Relaxed structures: C2/c Y2MoO6(100) on I4mm BaSrTi2O6(110) [perovskite (100)]

1 cell of Y2MoO6(100) on 2 of BaSrTi2O6(110), with [001] along [1-11]; the film is strained by +4.8% and +1.8% in the plane and −2.0% along its normal. The learned potential PET-MAD placed the film on the substrate, for up to three pairs of terminations. DFT then relaxed up to 6 Å on each side of the interface, with the rest of the substrate held and the rest of the film rigid, and the same atoms of each slab alone.

The interface (10 Ba, 12 Mo, 132 O, 10 Sr, 20 Ti and 24 Y atoms), relaxed in r2SCAN+rVV10:
208
Lattice="5.5915 0 0 -0.0577 11.1829 0 0 0 56" pbc="T T F"
O 2.719 0.034 7.084
Ba 2.768 2.816 7.074
O 5.54 2.867 7.084
O 2.69 5.625 7.084
Ba 2.739 8.408 7.074
O 5.511 8.458 7.084
Sr 0 0.008 7.359
Sr -0.028 5.6 7.359
Ti 2.793 0.007 8.982
O 4.146 1.434 8.993
O 1.347 1.451 9.009
Ti -0.013 2.805 8.981
O 1.335 4.23 9.025
O 4.117 4.235 9.007
Ti 2.765 5.598 8.982
O 1.318 7.042 9.009
O 4.118 7.025 8.993
Ti -0.042 8.396 8.981
O 1.307 9.822 9.025
O 4.088 9.827 9.007
Ba 5.572 0.024 11.039
O 2.752 0.059 11.012
Sr 2.778 2.807 11.034
O 5.513 2.838 11.012
Ba 5.543 5.615 11.039
O 2.723 5.651 11.012
Sr 2.749 8.399 11.034
O 5.485 8.43 11.012
O 1.331 1.457 12.968
O 4.134 1.45 12.963
Ti -0.013 2.795 12.968
O 1.324 4.246 12.973
O 4.112 4.253 12.968
Ti 2.768 5.59 12.968
O 1.302 7.048 12.968
O 4.105 7.042 12.963
Ti -0.042 8.386 12.968
O 1.295 9.837 12.973
O 4.084 9.844 12.968
Ti 2.739 11.182 12.968
O 2.739 0.049 14.94
Sr 5.584 0.007 14.94
Ba 2.758 2.819 14.94
O 5.528 2.852 14.94
O 2.711 5.64 14.94
Sr 5.556 5.599 14.94
Ba 2.729 8.411 14.94
O 5.499 8.443 14.94
O 1.331 1.457 16.911
O 4.134 1.45 16.917
Ti -0.013 2.795 16.911
O 1.324 4.246 16.907
O 4.112 4.253 16.911
Ti 2.768 5.59 16.911
O 1.302 7.048 16.911
O 4.105 7.042 16.917
Ti -0.042 8.386 16.911
O 1.295 9.837 16.907
O 4.084 9.844 16.911
Ti 2.739 11.182 16.911
Ba 5.568 0.024 18.883
O 2.747 0.056 18.883
Sr 2.774 2.803 18.883
O 5.521 2.845 18.883
O 2.718 5.647 18.883
Ba 5.539 5.615 18.883
Sr 2.745 8.394 18.883
O 5.492 8.436 18.883
Ti 2.842 0.014 20.833
O 4.13 1.41 20.835
O 1.349 1.49 20.821
O 4.085 4.252 20.846
O 1.332 7.051 20.844
O 1.288 9.801 20.846
Ti 0.013 2.862 20.858
O 1.304 4.273 20.854
Ti 2.765 5.629 20.872
O 4.111 7.024 20.897
Ti 0.003 8.392 20.872
O 4.091 9.817 20.858
Sr 0.046 0.11 22.599
O 5.495 2.835 22.765
Ba 2.759 2.863 22.762
O 2.615 11.158 22.766
O 2.703 5.636 22.903
Sr 5.423 5.634 22.924
O -0.014 8.357 22.887
Ba 2.794 8.412 22.869
O 4.388 10.077 24.361
O 4.143 1.556 24.497
O 1.376 1.25 24.553
O 1.121 4.114 24.581
Ti 3.066 0.09 24.687
Ti 0.197 2.501 24.788
Ti 2.314 5.597 24.926
O 1.259 7.122 24.853
Ti 0.14 8.773 24.858
O 1.65 9.766 25.284
O 4.029 5.668 25.365
O 4.671 8.349 26.237
O 3.627 0.067 26.605
O 2.623 2.975 26.617
O 5.437 2.064 26.686
O 1.594 5.383 26.744
Y 5.28 6.524 27.444
Y 2.727 9.138 27.457
Mo 4.832 0.793 27.799
Mo 2.208 4.027 27.896
O 0.669 11.123 28.307
O 3.764 4.717 28.489
O 1.08 8.09 28.533
O 3.844 7.645 28.713
O 1.479 2.78 29.037
O 0.856 5.255 29.033
O 3.636 10.515 28.964
O 4.221 1.897 29.057
Y 5.159 9.059 30.036
Y 2.337 0.823 30.069
Y 5.202 3.823 30.143
Y 2.335 6.725 30.09
O 1.022 10.51 31.129
O 3.818 5.303 31.185
O 0.488 1.942 31.314
O 3.257 2.663 31.333
O 0.835 7.692 31.45
O 3.642 8.148 31.48
O 3.973 11.065 31.638
O 1.198 4.757 31.672
Mo 5.406 0.731 32.422
Mo 2.595 3.895 32.424
Y 4.891 6.647 32.659
Y 2.085 9.173 32.65
O 1.083 0.068 33.571
O 3.858 4.565 33.569
O 4.55 1.711 33.666
O 1.744 2.914 33.667
O 3.002 7.297 34.087
O 0.203 8.516 34.084
O 0.884 5.657 34.181
O 3.668 10.159 34.186
Y 2.662 1.05 35.103
Y 5.45 3.575 35.094
Mo 2.149 6.322 35.336
Mo 4.938 9.493 35.327
O 3.56 5.497 36.108
O 0.748 10.325 36.107
O 1.122 2.085 36.267
O 3.917 2.55 36.266
O 1.496 7.525 36.478
O 4.29 8.296 36.478
O 0.927 4.917 36.574
O 3.689 10.902 36.577
Y 5.252 1.107 37.675
Y 2.444 3.522 37.664
Y 5.221 6.382 37.668
Y 2.413 9.436 37.67
O 3.941 4.915 38.766
O 1.124 10.903 38.762
O 3.348 7.521 38.859
O 0.547 8.292 38.86
O 3.778 2.085 39.073
O 0.979 2.55 39.072
O 1.293 5.495 39.234
O 4.077 10.316 39.235
Mo 2.701 6.322 40.009
Mo 5.483 9.486 40.01
Y 2.244 1.056 40.245
Y 5.03 3.582 40.237
O 3.97 5.659 41.157
O 1.153 10.157 41.156
O 1.846 7.302 41.253
O 4.631 8.506 41.254
O 0.355 1.705 41.673
O 3.148 2.925 41.671
O 3.829 0.065 41.768
O 1.021 4.568 41.773
Y 5.55 6.641 42.689
Y 2.746 9.166 42.68
Mo 5.093 0.73 42.923
Mo 2.291 3.902 42.913
O 3.693 4.734 43.694
O 0.856 11.088 43.694
O 4.013 7.704 43.871
O 1.215 8.117 43.871
O 4.451 1.957 44.059
O 1.652 2.682 44.057
O 1.064 5.292 44.18
O 3.834 10.529 44.176
Y 2.573 6.66 45.234
Y 5.357 9.162 45.225
Y 2.608 0.916 45.294
Y 5.393 3.727 45.302
O 4.181 5.344 46.134
O 1.368 10.476 46.134
O 0.749 1.866 46.542
O 3.536 2.774 46.544
O 1.196 7.75 46.778
O 3.99 8.069 46.777
O 1.337 4.838 46.981
O 4.109 10.977 46.974
Y 5.221 6.411 47.55
Y 2.414 9.413 47.549
Mo 5.584 0.706 47.758
Mo 2.765 3.929 47.756
O 3.769 5.05 48.733
O 0.951 10.771 48.728
O 4.833 1.68 48.909
O 2.027 2.945 48.905

The strained slab of C2/c Y2MoO6(100) alone (12 Mo, 72 O and 24 Y atoms), relaxed in r2SCAN+rVV10:
108
Lattice="5.5915 0 0 -0.0577 11.1829 0 0 0 35.84" pbc="T T F"
O 0.06 1.698 6.731
O 2.837 2.916 6.72
O 1.108 5.041 6.917
O 3.878 10.751 6.912
Mo 4.937 0.697 7.884
Mo 2.122 3.912 7.876
Y 5.253 6.399 8.093
Y 2.446 9.391 8.093
O 3.558 4.814 8.643
O 0.73 10.982 8.646
O 3.676 7.741 8.858
O 0.878 8.054 8.862
O 4.162 1.852 9.088
O 1.361 2.765 9.095
O 0.693 5.334 9.52
O 3.473 10.47 9.514
Y 2.289 0.904 10.316
Y 5.069 3.713 10.322
Y 2.296 6.652 10.409
Y 5.083 9.142 10.399
O 3.813 5.269 11.434
O 0.991 10.531 11.436
O 0.438 1.952 11.543
O 3.231 2.66 11.548
O 0.834 7.701 11.746
O 3.627 8.1 11.748
O 1.215 4.758 11.992
O 3.972 11.032 11.992
Mo 5.411 0.725 12.698
Mo 2.601 3.889 12.7
Y 4.897 6.641 12.935
Y 2.091 9.167 12.926
O 1.089 0.062 13.847
O 3.863 4.559 13.845
O 4.556 1.704 13.943
O 1.75 2.908 13.944
O 3.007 7.291 14.363
O 0.209 8.51 14.36
O 0.89 5.65 14.457
O 3.674 10.153 14.463
Y 2.668 1.044 15.379
Y 5.456 3.568 15.37
Mo 2.154 6.316 15.612
Mo 4.944 9.487 15.603
O 3.566 5.49 16.384
O 0.754 10.319 16.383
O 1.128 2.079 16.544
O 3.922 2.544 16.543
O 0.932 4.911 16.85
O 1.502 7.519 16.754
O 4.296 8.29 16.754
O 3.695 10.896 16.853
Y 2.449 3.516 17.941
Y 5.227 6.376 17.944
Y 2.419 9.43 17.947
Y 5.258 1.101 17.952
O 3.947 4.909 19.042
O 1.13 10.896 19.038
O 3.353 7.515 19.136
O 0.553 8.286 19.136
O 3.784 2.078 19.349
O 0.985 2.544 19.349
O 1.299 5.489 19.51
O 4.083 10.31 19.511
Mo 2.707 6.316 20.285
Mo 5.488 9.48 20.286
Y 2.25 1.049 20.522
Y 5.036 3.576 20.513
O 3.976 5.653 21.434
O 1.159 10.15 21.432
O 1.852 7.296 21.529
O 4.637 8.499 21.53
O 0.361 1.699 21.949
O 3.154 2.919 21.947
O 3.835 0.059 22.044
O 1.027 4.561 22.049
Y 5.555 6.635 22.965
Y 2.752 9.16 22.956
Mo 5.099 0.724 23.199
Mo 2.297 3.895 23.189
O 3.699 4.728 23.97
O 0.861 11.082 23.971
O 4.019 7.697 24.147
O 1.221 8.11 24.147
O 4.457 1.951 24.335
O 1.658 2.676 24.334
O 1.069 5.285 24.456
O 3.839 10.522 24.452
Y 2.579 6.654 25.51
Y 5.363 9.156 25.501
Y 2.614 0.909 25.57
Y 5.398 3.721 25.578
O 4.187 5.337 26.41
O 1.373 10.47 26.41
O 0.754 1.859 26.818
O 3.542 2.767 26.82
O 1.202 7.744 27.054
O 3.996 8.063 27.053
O 4.115 10.97 27.25
O 1.343 4.832 27.257
Y 5.227 6.405 27.826
Y 2.42 9.406 27.825
Mo -0.002 0.7 28.034
Mo 2.771 3.923 28.032
O 3.774 5.043 29.01
O 0.957 10.765 29.005
O 4.839 1.673 29.185
O 2.033 2.939 29.181

The interface (10 Ba, 12 Mo, 132 O, 10 Sr, 20 Ti and 24 Y atoms), relaxed in r2SCAN+rVV10:
208
Lattice="5.5915 0 0 -0.0577 11.1829 0 0 0 56" pbc="T T F"
O 4.052 1.434 7.05
O 1.266 4.208 7.044
O 4.023 7.026 7.05
O 1.237 9.8 7.044
O 1.283 1.476 7.056
O 4.03 4.243 7.062
O 1.254 7.067 7.056
O 4.001 9.834 7.062
Ti 2.86 0.03 7.163
Ti 0.057 2.826 7.16
Ti 2.831 5.622 7.163
Ti 0.028 8.417 7.16
Sr 2.8 2.828 8.884
Sr 2.772 8.42 8.884
O 2.732 0.042 9.021
Ba 5.584 0.033 8.963
O 5.501 2.837 9.019
O 2.703 5.633 9.021
Ba 5.555 5.625 8.963
O 5.472 8.428 9.019
Ti 2.846 0.019 11.014
O 1.296 1.448 11.004
O 4.104 1.436 10.987
Ti 0.034 2.813 11.013
O 1.292 4.233 11.002
O 4.089 4.256 10.993
Ti 2.817 5.61 11.014
O 1.267 7.039 11.004
O 4.075 7.027 10.987
Ti 0.005 8.404 11.013
O 1.263 9.825 11.002
O 4.06 9.847 10.993
O 2.739 0.049 12.959
Sr 5.584 0.007 12.959
Ba 2.758 2.819 12.959
O 5.528 2.852 12.959
O 2.711 5.64 12.959
Sr 5.556 5.599 12.959
Ba 2.729 8.411 12.959
O 5.499 8.443 12.959
O 1.331 1.457 14.93
O 4.134 1.45 14.935
Ti -0.013 2.795 14.93
O 1.324 4.246 14.925
O 4.112 4.253 14.93
Ti 2.768 5.59 14.93
O 1.302 7.048 14.93
O 4.105 7.042 14.935
Ti -0.042 8.386 14.93
O 1.295 9.837 14.925
O 4.084 9.844 14.93
Ti 2.739 11.182 14.93
Ba 5.568 0.024 16.902
O 2.747 0.056 16.902
Sr 2.774 2.803 16.902
O 5.521 2.845 16.902
O 2.718 5.647 16.902
Ba 5.539 5.615 16.902
Sr 2.745 8.394 16.902
O 5.492 8.436 16.902
O 1.331 1.457 18.874
O 4.134 1.45 18.869
Ti -0.013 2.795 18.874
O 1.324 4.246 18.879
O 4.112 4.253 18.874
Ti 2.768 5.59 18.874
O 1.302 7.048 18.874
O 4.105 7.042 18.869
Ti -0.042 8.386 18.874
O 1.295 9.837 18.879
O 4.084 9.844 18.874
Ti 2.739 11.182 18.874
O 2.672 5.572 20.778
Sr -0.018 5.653 20.842
Ba 2.727 8.39 20.839
O 5.513 8.542 20.786
O 2.727 0.081 20.9
Ba 2.76 2.847 20.862
O 5.538 2.776 20.906
Sr 5.528 11.133 20.86
O 4.162 6.965 22.605
Ti 5.568 2.81 22.773
O 1.31 7.027 22.754
O 4.09 9.917 22.822
Ti 2.733 11.179 22.779
O 1.316 4.16 22.904
O 4.173 4.166 22.91
Ti 2.792 5.619 22.858
Ti 5.532 8.338 22.863
O 1.322 1.418 22.961
O 4.126 1.457 23.001
O 1.372 9.849 22.962
O 2.78 5.787 24.591
O 5.27 8.377 24.599
Sr 2.716 2.783 24.742
Sr 2.708 8.295 24.835
Ba 5.55 5.594 24.942
Ba 5.515 11.175 24.882
O 2.852 0.223 25.453
O 0.165 2.744 25.464
O 3.652 4.348 26.674
O 1.149 9.327 26.675
O 2.023 6.572 26.883
O 4.822 7.309 26.922
Y 5.355 2.818 27.65
Y 2.544 11.12 27.644
Mo 2.784 5.373 27.886
Mo 0.078 8.49 27.869
O 4.244 9.517 28.392
O 1.309 4.471 28.473
O 4.118 1.21 28.595
O 1.31 1.519 28.578
O 4.125 4.009 29.117
O 3.493 6.508 29.125
O 1.372 9.905 29.13
O 0.706 7.383 29.161
Y 5.507 0.136 30.098
Y 2.694 2.547 30.132
Y 5.39 5.447 30.197
Y 2.605 8.424 30.191
O 1.175 3.939 31.217
O 3.961 9.918 31.213
O 1.719 6.576 31.406
O 4.503 7.287 31.402
O 1.376 1.114 31.507
O 4.169 1.559 31.506
O 3.797 4.489 31.739
O 0.994 9.363 31.741
Mo 2.401 5.349 32.486
Mo 5.183 8.513 32.484
Y 2.912 0.071 32.713
Y 0.106 2.597 32.721
O 1.139 4.679 33.631
O 3.914 9.177 33.633
O 3.252 6.33 33.73
O 0.447 7.534 33.729
O 4.794 0.728 34.146
O 1.995 1.948 34.149
O 4.112 3.588 34.244
O 1.271 10.268 34.249
Y 5.138 5.67 35.156
Y 2.334 8.194 35.165
Mo 2.848 2.922 35.398
Mo 0.001 10.934 35.389
O 1.437 3.748 36.17
O 4.191 10.102 36.17
O 1.08 6.695 36.329
O 3.875 7.159 36.33
O 0.706 0.948 36.54
O 3.501 1.719 36.54
O 4.07 4.327 36.636
O 1.25 9.525 36.639
Y 5.367 2.862 37.73
Y 2.553 5.722 37.727
Y 5.336 8.137 37.738
Y 2.526 10.992 37.733
O 1.055 4.329 38.828
O 3.815 9.524 38.825
O 4.449 0.953 38.922
O 1.649 1.723 38.922
O 4.017 6.694 39.135
O 1.219 7.16 39.135
O 3.704 3.75 39.296
O 0.862 10.111 39.297
Mo 2.295 2.922 40.071
Mo 5.048 10.941 40.073
Y 5.558 5.662 40.299
Y 2.753 8.189 40.308
O 1.027 3.585 41.22
O 3.786 10.271 41.218
O 0.365 0.739 41.316
O 3.151 1.942 41.315
O 1.849 6.319 41.733
O 4.642 7.539 41.736
O 3.976 4.677 41.835
O 1.168 9.179 41.83
Y 2.251 0.078 42.743
Y 5.039 2.603 42.751
Mo 2.706 5.343 42.975
Mo 5.495 8.514 42.985
O 1.304 4.51 43.756
O 4.083 9.339 43.757
O 3.782 1.128 43.933
O 0.984 1.541 43.933
O 3.345 6.562 44.12
O 0.545 7.287 44.122
O 3.933 3.953 44.243
O 1.106 9.899 44.238
Y 5.231 0.082 45.288
Y 2.424 2.584 45.296
Y 5.196 5.517 45.364
Y 2.389 8.329 45.356
O 0.816 3.901 46.196
O 3.571 9.951 46.197
O 1.461 6.471 46.606
O 4.248 7.379 46.604
O 1.006 1.175 46.839
O 3.8 1.494 46.84
O 3.659 4.406 47.043
O 0.83 9.45 47.036
Y 5.367 2.833 47.612
Y 2.525 11.014 47.611
Mo 2.232 5.315 47.818
Mo 5.005 8.538 47.82
O 1.228 4.195 48.796
O 3.988 9.656 48.791
O 2.97 6.299 48.968
O 0.163 7.565 48.971
